Relaxed structures: amorphous SiO2/HfO2 with an oxide layer of 75% V and 25% Al

Each slab has the added oxide between SiO2 below and HfO2 above. Learned potentials melted, quenched and relaxed it. DFT then relaxed only its middle, for up to 12 steps.

A slab (Al2Hf24O114Si24V6), relaxed in r2SCAN:
170
Lattice="10.5 0 0 0 10.5 0 0 0 30" pbc="T T F"
O 4.976 3.59 5.459
O 7.311 4.863 5.511
O 5.118 6.359 5.519
O 6.064 8.851 5.571
O 5.819 0.955 5.66
O 8.28 0.032 5.792
O 0.345 1.408 5.838
O 8.697 2.614 5.765
O 3.318 1.573 5.937
Si 5.746 4.946 5.976
Si 4.845 2.131 6.211
Si 5.002 7.804 6.249
O 3.46 8.271 6.174
Si 6.719 10.214 6.196
Si 9.296 1.217 6.341
Si 8.514 4.124 6.323
O 9.864 5.05 6.268
Si 1.825 1.175 6.515
O 1.703 10.051 6.521
O 1.164 7.209 6.726
Si 2.095 8.552 7.001
Si 0.31 5.913 7.3
O 5.679 4.941 7.608
O 5.481 2.404 7.721
O 1.847 2.175 7.803
O 7.958 3.794 7.819
O 5.318 7.782 7.849
O 6.62 9.999 7.833
O 9.252 0.925 7.971
O 1.253 4.799 8.033
Si 6.4 3.652 8.292
O 9.771 6.56 8.326
O 2.117 8.838 8.6
Si 1.799 3.466 8.782
Si 5.643 9.071 8.782
O 8.858 8.914 9
O 4.357 10.012 9.1
Si 8.864 0.099 9.302
O 0.338 3.088 9.5
Si 9.462 7.5 9.609
O 7.524 0.978 9.912
O 6.543 3.48 9.878
O 2.814 3.477 10.077
Al 1.99 7.848 10.128
O 6.375 8.892 10.22
O 10.042 0.592 10.342
O 2.658 0.986 10.386
O 8.297 6.751 10.504
O 0.302 7.641 10.459
Si 3.579 10.192 10.48
Si 10.309 2.177 10.701
O 2.937 6.386 10.694
Si 7.381 2.38 10.757
O 5.611 6.444 10.753
O 2.819 8.975 11.138
O 8.88 2.792 11.204
Si 2.532 2.328 11.276
O 4.831 0.026 11.524
Si 7.062 6.547 11.497
Si 4.235 6.153 11.569
O 0.99 2.352 11.825
V 6.518 9.459 11.91
O 6.455 2.586 12.136
O 7.899 10.194 12.057
O 4.591 4.726 12.347
O 7.17 5.187 12.414
O 6.912 7.837 12.522
O 3.5 2.172 12.568
Si 6.038 4.053 12.754
O 4.206 7.257 12.903
Al 4.296 0.721 13.084
O 5.822 10.38 13.598
O 3.198 9.846 13.696
V 3.655 8.305 14.15
O 6.073 3.751 14.386
O 2.319 7.305 14.9
O 4.391 1.316 15.219
O 10.192 8.152 15.186
O 7.519 8.713 15.18
O 4.757 8.578 15.382
Hf 6.249 10.168 15.449
O 7.129 1.485 15.567
O 0.279 2.12 15.683
Si 6.712 3.026 15.666
O 0.272 5.475 15.713
V 0.899 7.068 15.777
Si 8.773 8.304 16.043
O 7.892 3.914 16.328
V 4.33 1.723 16.819
O 8.627 6.889 16.814
O 2.664 2.278 16.912
O 5.5 3.071 16.914
Hf 9.299 5.018 17.009
O 8.971 9.6 17
V 0.925 1.992 17.106
O 5.26 0.237 17.309
O 1.119 7.409 17.439
O 0.8 0.239 17.502
O 0.088 3.486 17.88
Si 9.919 10.195 18.154
O 9.229 0.952 18.863
O 4.271 1.902 19.035
O 9.589 5.569 18.993
O 6.963 5.329 19.051
O 4.492 5.381 19.108
O 7.04 8.806 19.09
O 6.807 1.793 19.19
O 4.508 8.74 19.171
O 10.053 8.889 19.184
O 1.422 2.088 19.307
O 1.605 5.173 19.281
Hf 5.818 3.568 19.408
Hf 0.505 7.022 19.359
Hf 5.8 10.498 19.365
Hf 5.844 7.087 19.499
V 0.789 3.614 19.705
O 2.116 7.251 20.509
O 2.111 10.455 20.522
Hf 8.393 1.621 20.583
Hf 3.054 1.711 20.622
Hf 3.24 5.349 20.617
Hf 8.343 5.361 20.618
Hf 3.252 8.922 20.707
Hf 8.504 8.916 20.673
O 7.394 3.563 20.806
O 7.213 0.009 20.913
O 9.935 3.515 20.855
O 7.291 7.076 20.916
O 2.099 3.593 21.02
O 4.598 0.128 21.071
O 4.634 3.619 21.065
O 4.609 7.012 21.137
O 9.841 7.057 21.076
O 9.691 0.055 21.227
O 3.443 1.815 22.764
O 8.694 1.811 22.763
O 3.445 5.308 22.759
O 8.692 5.313 22.759
O 3.442 8.825 22.756
O 8.691 8.823 22.755
O 0.718 1.813 22.962
O 5.968 1.81 22.953
O 0.715 5.31 22.956
O 5.966 5.306 22.96
O 0.716 8.815 22.953
O 5.965 8.81 22.956
Hf 4.849 0.06 23.245
Hf 10.1 0.063 23.247
Hf 4.85 3.557 23.25
Hf 4.855 7.058 23.246
Hf 10.103 7.063 23.243
Hf 10.102 3.56 23.251
Hf 2.186 1.812 24.35
Hf 7.433 1.808 24.345
Hf 2.188 5.31 24.341
Hf 7.438 5.307 24.344
Hf 2.187 8.815 24.34
Hf 7.438 8.812 24.341
O 3.476 0.063 24.718
O 8.725 0.06 24.72
O 3.478 3.562 24.722
O 8.725 3.562 24.719
O 3.479 7.064 24.712
O 8.73 7.064 24.712
O 1.034 0.06 24.774
O 6.282 0.06 24.771
O 1.037 3.564 24.776
O 6.285 3.556 24.775
O 1.041 7.063 24.765
O 6.291 7.058 24.771

A slab (Al2Hf24O114Si24V6), relaxed in r2SCAN:
170
Lattice="10.5 0 0 0 10.5 0 0 0 31" pbc="T T F"
O 4.485 0.013 5.429
O 4.401 7.62 5.492
O 4.502 2.638 5.976
Si 3.951 9.093 6.028
O 2.312 8.982 6.069
O 3.802 5.15 6.171
Si 5.057 1.201 6.426
O 6.688 1.162 6.591
O 2.048 3.235 6.804
Si 3.596 3.694 6.82
Si 4.222 6.594 6.773
O 0.42 6.954 7.206
Si 1.615 8.083 7.279
O 10.227 4.294 7.429
O 8.996 0.065 7.478
O 5.656 6.439 7.515
O 4.698 9.013 7.492
O 8.428 6.353 7.705
O 2.917 7.122 7.687
Si 7.608 0.792 7.907
O 4.47 0.941 7.944
Si 0.862 3.185 7.904
Si 9.959 5.845 7.945
O 0.477 1.61 8.087
O 0.916 9.347 8.079
Si 10.395 0.1 8.34
O 4.059 3.789 8.367
Si 6.963 6.134 8.407
Si 5.059 10.08 8.64
O 6.933 4.547 8.698
O 8.03 2.126 8.779
O 6.671 10.283 8.806
O 1.39 3.783 9.331
Si 3.026 3.631 9.648
O 10.246 5.867 9.573
Si 7.516 3.372 9.655
O 6.883 7.042 9.731
O 9.886 0.044 9.886
O 4.353 10.088 10.084
O 3.21 2.121 10.198
O 8.789 3.89 10.516
O 6.354 2.81 10.616
O 3.416 4.827 10.656
Si 9.676 5.176 10.946
Si 3.702 0.798 10.98
Si 7.577 7.375 11.147
O 8.217 8.837 11.063
Si 9.217 10.08 11.279
O 2.391 0.1 11.598
O 8.701 6.296 11.585
O 8.432 0.715 12.119
O 4.761 1.337 12.082
Si 5.774 2.617 12.111
O 0.179 4.739 12.157
O 10.459 9.645 12.202
Si 3.693 4.826 12.258
O 6.42 7.198 12.283
O 5.079 4.036 12.492
Si 1.488 9.745 12.595
O 1.934 8.2 12.735
O 2.546 3.875 12.89
O 3.665 6.303 12.916
O 6.915 2.362 13.216
Si 1.046 4.141 13.4
V 7.998 0.943 13.889
O 0.521 2.681 13.885
V 6.842 6.615 13.911
O 1.616 0.109 14.027
V 2.91 7.541 14.075
O 7.123 4.929 14.235
O 8.204 7.428 14.307
O 3.814 8.873 14.353
O 7.178 10.108 14.379
O 9.636 0.572 14.497
Si 0.566 1.282 14.672
O 1.178 5.194 14.658
O 5.18 2.882 15.101
O 5.82 7.325 15.077
V 6.766 3.404 15.189
O 7.886 2.079 15.345
O 1.646 8.041 15.341
O 3.48 6.254 15.461
Si 2.28 5.183 15.908
Hf 7.375 8.565 16.031
Hf 2.571 9.887 15.981
O 1.23 1.173 16.151
O 2.815 3.707 16.176
O 9.25 8.372 16.427
O 3.957 0.914 16.451
O 10.216 3.293 16.782
O 6.605 3.937 16.779
O 4.101 8.996 16.989
O 6.511 10.166 17.042
Hf 4.598 3.289 17.105
Hf 0.367 7.597 17.129
O 1.733 5.953 17.245
Hf 4.682 7.03 17.152
O 6.557 7.445 17.444
O 1.468 9.281 17.529
V 5.011 0.174 17.629
Al 0.808 2.109 17.705
O 4.414 5.179 17.786
Si 10.049 4.218 18.079
O 9.825 5.851 18.115
O 5.383 1.709 18.362
O 9.984 1.017 18.466
O 1.017 3.822 18.735
O 1.931 1.188 18.817
O 3.514 3.251 18.838
O 8.873 3.576 19.036
O 10.259 8.28 18.976
O 3.604 7.167 19.051
O 4.111 10.276 19.248
Hf 2.71 5.041 19.373
Hf 0.75 10.069 19.379
Hf 3.583 1.693 20.029
O 7.218 0.24 20.11
Hf 8.907 1.514 20.068
O 7.661 5.896 20.069
Hf 9.788 6.664 20.09
O 5.833 8.399 20.062
Hf 3.701 8.611 20.381
O 1.25 6.085 20.477
Al 8.345 4.284 20.581
O 4.597 5.177 20.818
O 1.801 8.969 20.811
O 10.004 10.398 20.926
Hf 6.039 6.548 21.037
O 10.161 2.532 21.078
O 7.476 2.858 21.059
O 2.424 3.559 21.053
V 6.517 9.669 21.159
O 9.579 5.158 21.441
O 2.437 0.874 21.528
O 4.838 2.307 21.579
O 7.476 8.389 21.814
O 4.927 10.135 21.781
O 10.069 7.658 21.9
O 4.342 7.605 22.061
Hf 1.116 2.375 22.343
Hf 3.825 4.061 22.477
Hf 0.754 5.877 22.692
Hf 0.626 9.381 22.677
Hf 6.491 2.357 22.814
O 6.978 6.125 22.756
O 7.333 0.271 22.913
O 2.789 5.642 23.058
Hf 3.692 0.55 23.293
O 0.382 3.975 23.339
O 0.341 0.807 23.436
Hf 8.555 7.594 23.374
O 2.94 2.479 23.465
O 8.362 2.682 23.631
O 5.574 4.103 23.567
O 2.407 9.606 23.597
O 1.32 7.516 23.845
Hf 3.412 7.674 23.848
O 9.497 9.273 23.992
O 5.408 1.293 24.117
O 9.618 6.016 24.081
O 4.528 9.407 24.549
Hf 6.448 9.858 24.53
Hf 9.13 0.931 24.551
Hf 6.216 5.816 24.59
O 7.014 7.886 24.701
Hf 9.254 4.058 24.765
O 4.462 6.547 25.092
O 7.6 4.817 25.564
O 7.688 0.239 25.721
O 9.853 2.403 25.67

A slab (Al2Hf24O114Si24V6), relaxed in r2SCAN:
170
Lattice="10.5 0 0 0 10.5 0 0 0 30" pbc="T T F"
O 0.985 2.749 5.38
O 1.237 5.369 5.507
O 4.037 5.784 5.578
O 2.299 7.861 5.732
O 2.121 0.061 5.754
O 10.129 0.573 5.755
O 9.185 4.072 5.963
Si 1.067 1.28 6.089
O 7.373 2.01 6.142
Si 0.334 4.105 6.077
O 6.572 4.59 6.066
Si 2.515 6.272 6.055
O 6.233 7.219 6.126
O 8.583 8.67 6.059
Si 5.492 5.781 6.392
Si 7.741 3.559 6.593
Si 1.964 9.177 6.629
O 6.373 9.893 6.599
Si 9.562 9.841 6.667
Si 7.108 8.425 6.758
Si 7.122 0.737 7.157
O 0.416 9.106 7.179
O 8.574 0.166 7.684
O 1.441 1.63 7.658
O 0.587 4.054 7.678
O 2.531 6.176 7.672
O 5.068 5.57 7.952
O 2.905 9.26 7.955
O 7.752 3.458 8.249
O 3.155 3.699 8.223
O 7.347 8.009 8.318
O 6.284 1.317 8.414
Si 1.657 3.068 8.394
Si 3.575 5.255 8.507
Si 6.994 2.515 9.3
Si 2.533 9.28 9.542
Si 7.527 8.278 9.892
O 0.941 9.303 9.911
O 1.34 2.832 9.978
O 3.369 0.058 10.066
O 3.595 5.486 10.079
O 5.91 3.327 10.182
O 8.228 2.119 10.291
O 2.963 7.941 10.335
O 8.884 9.09 10.284
O 7.651 6.789 10.539
O 6.264 9.113 10.502
Si 10.326 8.627 10.868
O 10.232 6.984 10.985
Si 3.569 6.695 11.141
O 8.948 4.617 11.361
Si 8.854 6.219 11.467
Si 3.637 0.578 11.587
Si 1.247 2.497 11.582
Si 8.659 3.015 11.589
O 4.991 7.2 11.703
O 4.844 1.632 11.754
Si 5.671 3.029 11.775
Si 5.487 8.723 11.88
O 2.148 1.165 11.967
O 10.145 2.418 12.007
O 4.279 9.73 12.31
O 7.203 2.971 12.427
O 1.983 3.674 12.402
O 4.692 4.132 12.436
O 2.834 6.078 12.43
O 0.09 9.152 12.405
Si 3.198 4.572 12.963
O 8.498 6.751 12.982
O 6.645 8.612 13.024
V 0.063 8.77 14.13
V 7.546 7.68 14.199
O 3.691 1.785 14.417
O 3.282 4.624 14.559
O 0.729 7.306 14.601
O 8.875 8.656 14.74
O 0.803 9.909 15.043
O 7.165 6.199 15.074
O 9.128 2.401 15.383
O 1.338 3.104 15.427
O 6.397 8.605 15.502
Si 2.474 4.189 15.893
V 3.833 1.585 15.981
O 5.373 0.689 16.198
V 10.428 2.419 16.301
Al 0.713 6.767 16.338
O 9.588 6.044 16.441
O 2.745 0.42 16.503
O 1.9 5.528 16.558
V 7.937 5.771 16.659
V 5.627 9.52 16.686
O 3.525 3.246 16.834
Al 1.278 10.023 16.964
O 0.194 0.909 17.162
O 0.667 8.316 17.223
O 4.215 8.731 17.284
O 7.626 4.272 17.461
O 10.319 3.603 17.567
O 7.361 7 17.592
O 6.596 9.681 18.051
O 1.956 9.727 18.846
O 5.57 1.912 19.075
O 5.447 4.484 19.102
O 9.165 9.617 19.131
O 2.179 1.882 19.159
Hf 7.182 3.206 19.163
O 2.154 4.367 19.176
O 2.086 7.131 19.195
O 9.254 7.075 19.203
Hf 3.698 8.339 19.232
O 8.995 2.148 19.298
Hf 0.507 3.067 19.34
Hf 7.537 8.316 19.297
O 5.541 7.455 19.359
Hf 0.351 8.426 19.414
Hf 3.833 3.266 19.456
O 3.993 9.933 20.435
O 7.522 4.68 20.481
Hf 2.114 0.51 20.592
Hf 9.076 0.574 20.594
O 0.163 4.615 20.611
Hf 5.557 5.867 20.618
Hf 5.647 0.676 20.697
Hf 2.094 5.758 20.671
O 7.214 9.914 20.663
Hf 9.124 5.869 20.765
O 0.407 9.89 20.872
O 3.855 4.653 20.984
O 0.382 1.867 21.079
O 3.864 1.935 21.119
O 7.259 1.966 21.119
O 3.777 7.156 21.099
O 7.397 7.171 21.108
O 0.391 7.158 21.156
O 2.09 0.765 22.778
O 5.599 0.768 22.776
O 9.1 0.768 22.772
O 2.088 6.017 22.78
O 5.597 6.022 22.776
O 9.094 6.021 22.782
O 2.092 3.289 22.978
O 5.595 3.293 22.968
O 9.094 3.295 22.97
O 2.103 8.542 22.975
O 5.602 8.545 22.966
O 9.105 8.543 22.975
Hf 0.341 2.175 23.261
Hf 3.845 2.178 23.263
Hf 7.347 2.177 23.257
Hf 0.351 7.426 23.268
Hf 3.851 7.428 23.262
Hf 7.351 7.428 23.262
Hf 2.093 4.76 24.363
Hf 5.596 4.762 24.357
Hf 9.094 4.761 24.363
Hf 2.103 10.011 24.363
Hf 5.604 10.01 24.358
Hf 9.104 10.014 24.359
O 0.346 0.8 24.733
O 3.848 0.802 24.732
O 7.356 0.802 24.727
O 0.345 6.05 24.74
O 3.844 6.052 24.729
O 7.342 6.054 24.735
O 0.339 3.609 24.79
O 3.847 3.613 24.788
O 7.343 3.611 24.786
O 0.356 8.858 24.795
O 3.858 8.861 24.79
O 7.351 8.861 24.788

A slab (Al2Hf24O114Si24V6), relaxed in r2SCAN:
170
Lattice="10.5 0 0 0 10.5 0 0 0 30" pbc="T T F"
O 3.092 10.142 5.442
O 5.09 1.649 5.46
O 2.459 2.173 5.475
O 7.808 2.2 5.724
O 2.63 7.328 5.749
Si 3.602 1.123 5.945
O 10.441 2.784 6.04
O 6.095 4.151 5.986
O 2.141 4.635 6.133
O 9.418 0.23 6.203
Si 6.279 2.517 6.176
O 0.182 6.115 6.195
Si 3.26 8.761 6.292
Si 1.507 3.139 6.372
Si 9.194 1.832 6.501
Si 1.749 6.162 6.525
O 4.846 8.746 6.516
O 8.343 5.433 6.632
O 9.32 8.074 6.759
O 6.265 6.781 6.932
Si 6.777 5.261 6.977
Si 9.443 6.507 7.131
O 7.219 9.412 7.054
Si 8.832 9.543 7.155
Si 6.088 8.315 7.422
O 3.617 1.126 7.576
O 6.202 2.205 7.775
O 2.619 8.9 7.77
O 1.699 2.822 7.967
O 8.988 1.961 8.126
O 1.749 6.509 8.133
O 6.53 4.688 8.476
Si 3.077 2.262 8.603
O 4.138 3.494 8.703
O 9.324 9.931 8.654
O 9.465 6.393 8.762
Si 2.61 7.685 8.845
Si 5.746 3.326 8.853
O 5.972 8.357 9.055
O 3.969 6.852 9.158
Si 9.012 0.875 9.35
O 3.316 1.356 9.999
Si 8.765 5.663 9.97
O 7.59 0.818 10.111
O 9.139 4.168 10.112
Si 4.901 7.809 10.07
O 1.789 8.136 10.213
O 4.095 9.181 10.246
O 10.172 1.401 10.358
O 6.005 3.096 10.399
O 1.464 3.584 10.437
V 10.494 3.116 10.802
Si 3.891 0.139 10.944
O 7.952 6.495 11.01
O 5.416 6.941 11.281
O 5.42 0.353 11.554
Si 7.04 0.702 11.65
Si 1.697 8.841 11.714
O 0.147 9.352 11.896
O 2.642 10.192 11.901
Si 6.014 3.275 12.017
Si 6.663 6.337 12.114
O 6.556 4.756 12.333
O 7.078 2.123 12.44
O 10.295 3.368 12.423
O 8.152 10.222 12.353
O 4.558 3.056 12.651
O 2.065 7.73 12.851
Si 9.683 10.111 12.952
O 6.794 7.198 13.395
O 10.272 0.992 13.591
O 2.159 2.875 13.796
Al 0.476 2.6 13.877
Si 3.727 2.88 14.057
O 9.717 9.284 14.387
O 4.081 1.325 14.572
V 2.07 7.573 14.69
O 8.063 0.935 15.006
O 10.197 3.481 15.149
O 4.247 3.992 15.105
Al 6.73 7.525 15.092
O 2.061 9.06 15.204
O 0.611 6.784 15.345
O 6.404 9.221 15.338
O 7.509 3.924 15.404
O 8.443 7.185 15.362
O 3.271 6.679 15.539
V 9.584 0.122 15.564
Si 7.091 0.01 15.959
O 5.981 6.372 16.136
O 0.386 0.789 16.178
V 8.879 3.788 16.199
V 4.285 0.937 16.265
V 9.696 6.855 16.366
Hf 4.47 5.338 16.536
O 6 0.988 16.631
O 8.385 10.047 16.926
O 3.695 10.052 16.987
O 3.629 2.224 17.059
O 9.221 5.354 17.174
O 8.829 2.524 17.351
O 9.545 7.861 17.675
O 4.742 4.394 18.334
O 1.957 4.223 18.707
O 1.596 8.235 18.692
O 4.374 7.894 18.82
O 7.114 7.88 18.843
Hf 3.141 9.404 18.89
O 7.19 0.856 19.009
O 2.394 0.989 19.018
Hf 3.334 2.894 18.968
O 7.635 4.382 19.089
Hf 8.365 9.555 19.124
Hf 8.455 6.32 19.19
Hf 8.533 2.419 19.325
O 9.763 0.517 19.486
O 10.254 5.891 19.846
O 9.419 8.233 20.165
O 4.875 2.611 20.27
O 10.225 2.868 20.273
Hf 5.667 7.852 20.323
O 4.637 9.879 20.339
Hf 0.971 1.045 20.421
Hf 1.032 4.479 20.42
Hf 5.98 4.452 20.351
Hf 0.825 7.74 20.408
Hf 5.936 0.863 20.57
O 4.926 6.04 20.63
O 2.208 2.725 20.905
O 7.42 6.172 20.895
O 1.821 9.645 20.854
O 7.237 9.66 20.899
O 7.327 2.6 20.973
O 2.029 6.179 20.981
O 0.89 0.919 22.568
O 6.14 0.914 22.58
O 0.885 4.415 22.569
O 6.135 4.409 22.582
O 0.888 7.917 22.57
O 6.137 7.905 22.582
O 3.419 0.914 22.764
O 8.668 0.912 22.774
O 3.415 4.418 22.766
O 8.662 4.409 22.782
O 3.417 7.917 22.766
O 8.665 7.911 22.777
Hf 2.302 2.665 23.048
Hf 7.551 2.659 23.069
Hf 2.301 6.166 23.05
Hf 7.551 6.16 23.068
Hf 2.302 9.666 23.05
Hf 7.554 9.661 23.064
Hf 4.886 0.912 24.161
Hf 10.143 0.913 24.159
Hf 4.884 4.413 24.163
Hf 10.143 4.41 24.161
Hf 4.884 7.913 24.163
Hf 10.141 7.912 24.16
O 0.938 2.665 24.526
O 6.181 2.66 24.541
O 0.937 6.164 24.527
O 6.182 6.158 24.541
O 0.936 9.668 24.525
O 6.18 9.662 24.531
O 3.739 2.665 24.577
O 8.996 2.659 24.594
O 3.739 6.167 24.582
O 8.997 6.164 24.59
O 3.738 9.664 24.585
O 8.995 9.664 24.59

A slab (Al2Hf24O114Si24V6), relaxed in r2SCAN:
170
Lattice="10.5 0 0 0 10.5 0 0 0 30" pbc="T T F"
O 4.387 8.602 5.379
O 2.157 7.042 5.519
O 7.006 9.18 5.544
O 1.742 9.541 5.597
O 4.971 0.527 5.789
O 9.665 8.575 5.806
Si 2.89 8.423 5.955
Si 5.517 9.542 6.096
O 5.868 2.868 6.234
O 10.315 5.756 6.199
O 10.125 0.453 6.327
O 2.182 4.626 6.259
O 7.888 6.806 6.303
O 8.047 4.34 6.403
Si 8.16 8.385 6.378
Si 0.329 9.527 6.417
O 3.144 2.26 6.542
Si 1.388 6 6.496
Si 4.702 1.822 6.7
O 0.4 2.81 6.717
Si 8.85 5.644 6.867
Si 1.938 3.24 7.021
Si 7.188 3.207 7.125
Si 9.874 1.693 7.298
O 8.286 2.009 7.281
O 3.113 8.473 7.571
O 5.635 9.435 7.709
O 1.496 6.551 8.028
O 8.072 8.752 7.972
O 0.643 9.047 7.954
O 4.987 1.571 8.293
O 8.966 5.626 8.491
Si 1.843 8.073 8.496
O 1.97 3.516 8.606
O 6.578 3.609 8.595
O 10.328 1.296 8.783
Si 6.776 9.222 8.836
Si 5.502 2.679 9.381
O 7.309 0.018 9.663
O 4.173 3.383 9.934
Si 2.598 3.062 10.011
O 6.051 8.279 9.954
Si 9.271 5.737 10.054
O 2.172 8.253 10.051
Si 0.474 1.12 10.235
O 2.065 1.524 10.238
O 0.37 5.825 10.319
O 6.193 2.106 10.706
O 8.565 7.055 10.684
O 0.142 10.136 10.809
O 8.776 4.497 11.005
Si 6.836 0.69 11.067
O 2.079 3.974 11.211
O 10.236 2.148 11.25
Si 5.651 8.609 11.507
Si 1.263 5.298 11.569
Si 2.543 8.005 11.618
O 5.747 10.212 11.742
O 4.122 8.237 11.856
O 2.275 6.465 11.985
O 8.027 0.916 12.109
Si 8.299 7.359 12.265
O 6.787 7.908 12.435
Si 0.078 9.606 12.358
Si 9.372 1.687 12.542
Si 9.186 4.582 12.6
O 1.562 8.93 12.573
O 9.429 8.487 12.652
O 0.266 4.92 12.779
O 8.442 5.956 13.121
O 10.258 0.471 13.248
O 8.965 3.1 13.275
O 5.234 6.322 14.369
O 2.644 6.744 14.873
V 4.168 6.23 15.521
O 10.329 4.846 15.685
O 0.056 8.735 15.709
Al 1.626 7.831 15.75
O 3.647 4.479 15.931
O 2.746 9.12 16.003
O 6.468 9.56 16.129
O 6.269 4.487 16.226
O 2.611 2.03 16.44
O 8.78 0.285 16.967
O 4.694 7.042 16.995
O 0.909 0.266 17.119
O 8.144 2.886 17.128
V 2.855 3.539 17.069
O 0.991 6.775 17.135
V 10.159 9.674 17.065
Hf 2.983 0.051 17.213
V 10.434 5.256 17.185
O 4.764 0.862 17.41
V 7.311 4.326 17.393
O 8.596 5.681 17.377
V 7.317 9.765 17.42
O 8.556 8.447 17.535
O 1.376 4.182 17.649
O 3.743 3.482 18.635
O 6.922 0.655 18.761
O 9.753 3.835 18.833
O 6.513 5.892 18.792
O 6.495 8.598 18.843
O 3.153 8.82 18.793
O 0.178 9.011 18.774
O 6.59 3.302 18.947
O 3.095 6.114 18.974
Hf 8.19 7.065 19.035
Hf 4.804 7.182 19.005
Hf 5.036 1.825 19.072
Hf 8.577 2.107 19.12
O 2.897 1.023 19.212
O 10.114 6.411 19.236
O 10.364 1.212 19.337
Hf 1.449 7.25 19.262
Al 1.424 1.67 19.945
Hf 3.168 4.592 20.435
Hf 10.051 4.763 20.545
Hf 6.735 9.814 20.506
Hf 10.164 9.927 20.544
O 5.006 0.426 20.558
Hf 6.519 4.58 20.551
Hf 3.206 9.841 20.563
O 8.413 0.457 20.69
O 1.423 5.671 20.713
O 4.863 5.732 20.667
O 8.224 5.715 20.696
O 8.438 8.408 20.744
O 1.504 3.155 20.823
O 4.872 3.145 20.935
O 8.408 3.14 20.914
O 1.475 8.379 20.94
O 4.858 8.397 20.875
O 1.428 0.357 21.107
O 3.161 4.25 22.596
O 6.663 4.246 22.596
O 10.161 4.249 22.595
O 3.168 9.495 22.591
O 6.663 9.498 22.594
O 10.169 9.5 22.591
O 3.164 1.721 22.782
O 6.66 1.721 22.787
O 10.162 1.724 22.789
O 3.162 6.97 22.792
O 6.666 6.968 22.784
O 10.158 6.972 22.79
Hf 1.413 2.839 23.075
Hf 4.911 2.841 23.077
Hf 8.411 2.839 23.077
Hf 1.411 8.086 23.075
Hf 4.915 8.087 23.076
Hf 8.412 8.088 23.075
Hf 3.165 0.251 24.173
Hf 6.661 0.253 24.178
Hf 10.164 0.251 24.175
Hf 3.159 5.5 24.182
Hf 6.662 5.502 24.179
Hf 10.157 5.501 24.18
O 1.417 9.455 24.546
O 4.916 9.458 24.548
O 8.416 9.461 24.543
O 1.416 1.397 24.598
O 4.91 1.402 24.605
O 8.41 1.401 24.604
O 1.41 4.205 24.551
O 4.909 4.208 24.552
O 8.41 4.209 24.55
O 1.406 6.647 24.604
O 4.915 6.65 24.603
O 8.408 6.653 24.61
